Relaxed structures: Li2MgZnN2

One point defect at a time was put into Li2MgZnN2: Zn-on-N antisite (next to 4 Li, 3 Mg and 1 Zn); Li-on-Mg antisite; Zn vacancy. The perfect cell has 24 atoms. Its lattice was held, and the atoms relaxed.

A neutral Zn-on-N antisite (next to 4 Li, 3 Mg and 1 Zn) in Li2MgZnN2 (R3m), 24-atom cell, spin-polarized, relaxed in r2SCAN:
{"group": "R3m", "cell": {"a": 6.951, "c": 16.987}, "sites": [["Li", "3a", 0, 0, 0.0151], ["Li", "3a", 0, 0, 0.4947], ["Li", "9b", 0.0207, 0.5104, 0.0124], ["Li", "9b", 0.1726, 0.3452, 0.8295], ["Mg", "3a", 0, 0, 0.2549], ["Mg", "9b", 0.1839, 0.3678, 0.5844], ["N", "3a", 0, 0, 0.1308], ["N", "9b", 0.0016, 0.5008, 0.1306], ["N", "9b", 0.1672, 0.3345, 0.9648], ["Zn", "3a", 0, 0, 0.6305], ["Zn", "3a", 0, 0, 0.7627], ["Zn", "9b", 0.0001, 0.5001, 0.755]]}

A neutral Zn-on-N antisite (next to 4 Li, 3 Mg and 1 Zn) in Li2MgZnN2 (R3m), 24-atom cell, spin-polarized, relaxed in PBEsol (doubtful):
{"group": "R3m", "cell": {"a": 6.947, "c": 16.975}, "sites": [["Li", "3a", 0, 0, 0.0156], ["Li", "3a", 0, 0, 0.4944], ["Li", "9b", 0.0222, 0.5111, 0.0124], ["Li", "9b", 0.1731, 0.3462, 0.829], ["Mg", "3a", 0, 0, 0.2548], ["Mg", "9b", 0.185, 0.3699, 0.5843], ["N", "3a", 0, 0, 0.1306], ["N", "9b", 0.0017, 0.5008, 0.1302], ["N", "9b", 0.1675, 0.3351, 0.9653], ["Zn", "3a", 0, 0, 0.6309], ["Zn", "3a", 0, 0, 0.7639], ["Zn", "9b", 0.0002, 0.5001, 0.755]]}

A neutral Li-on-Mg antisite in Li2MgZnN2 (R3m), 24-atom cell, relaxed in r2SCAN:
{"group": "R3m", "cell": {"a": 6.951, "c": 16.987}, "sites": [["Li", "3a", 0, 0, 0.5071], ["Li", "3a", 0, 0, 0.7566], ["Li", "3a", 0, 0, 0.9994], ["Li", "9b", 0.0188, 0.5094, 0.5051], ["Li", "9b", 0.1742, 0.3485, 0.3393], ["Mg", "9b", 0.0007, 0.5003, 0.7571], ["N", "3a", 0, 0, 0.1298], ["N", "3a", 0, 0, 0.628], ["N", "9b", 0.001, 0.5005, 0.6299], ["N", "9b", 0.0046, 0.5023, 0.131], ["Zn", "3a", 0, 0, 0.2529], ["Zn", "9b", 0.0042, 0.5021, 0.2526]]}

A neutral Li-on-Mg antisite in Li2MgZnN2 (R3m), 24-atom cell, relaxed in PBEsol:
{"group": "R3m", "cell": {"a": 6.947, "c": 16.975}, "sites": [["Li", "3a", 0, 0, 0.5072], ["Li", "3a", 0, 0, 0.7566], ["Li", "3a", 0, 0, 0.9987], ["Li", "9b", 0.0186, 0.5093, 0.5054], ["Li", "9b", 0.1743, 0.3486, 0.339], ["Mg", "9b", 0.0008, 0.5004, 0.757], ["N", "3a", 0, 0, 0.1303], ["N", "3a", 0, 0, 0.628], ["N", "9b", 0.0009, 0.5004, 0.6296], ["N", "9b", 0.0039, 0.502, 0.1312], ["Zn", "3a", 0, 0, 0.253], ["Zn", "9b", 0.0044, 0.5022, 0.2527]]}

A neutral Zn vacancy in Li2MgZnN2 (R3m), 24-atom cell, relaxed in r2SCAN:
{"group": "R3m", "cell": {"a": 6.951, "c": 16.987}, "sites": [["Li", "3a", 0, 0, 0.0114], ["Li", "3a", 0, 0, 0.5046], ["Li", "9b", 0.0524, 0.5262, 0.4837], ["Li", "9b", 0.1884, 0.3769, 0.3511], ["Mg", "3a", 0, 0, 0.2571], ["Mg", "9b", 0.0004, 0.5002, 0.2563], ["N", "3a", 0, 0, 0.1297], ["N", "3a", 0, 0, 0.6247], ["N", "9b", 0.0047, 0.5023, 0.6338], ["N", "9b", 0.0207, 0.5103, 0.1324], ["Zn", "9b", 0.1717, 0.3435, 0.0886]]}

A neutral Zn vacancy in Li2MgZnN2 (R3m), 24-atom cell, relaxed in PBEsol:
{"group": "R3m", "cell": {"a": 6.947, "c": 16.975}, "sites": [["Li", "3a", 0, 0, 0.0122], ["Li", "3a", 0, 0, 0.5048], ["Li", "9b", 0.0564, 0.5282, 0.4816], ["Li", "9b", 0.1874, 0.3747, 0.3509], ["Mg", "3a", 0, 0, 0.2568], ["Mg", "9b", 0.1669, 0.3337, 0.5897], ["N", "3a", 0, 0, 0.1298], ["N", "3a", 0, 0, 0.6251], ["N", "9b", 0.0042, 0.5021, 0.6349], ["N", "9b", 0.0213, 0.5106, 0.1325], ["Zn", "9b", 0.1716, 0.3432, 0.0893]]}
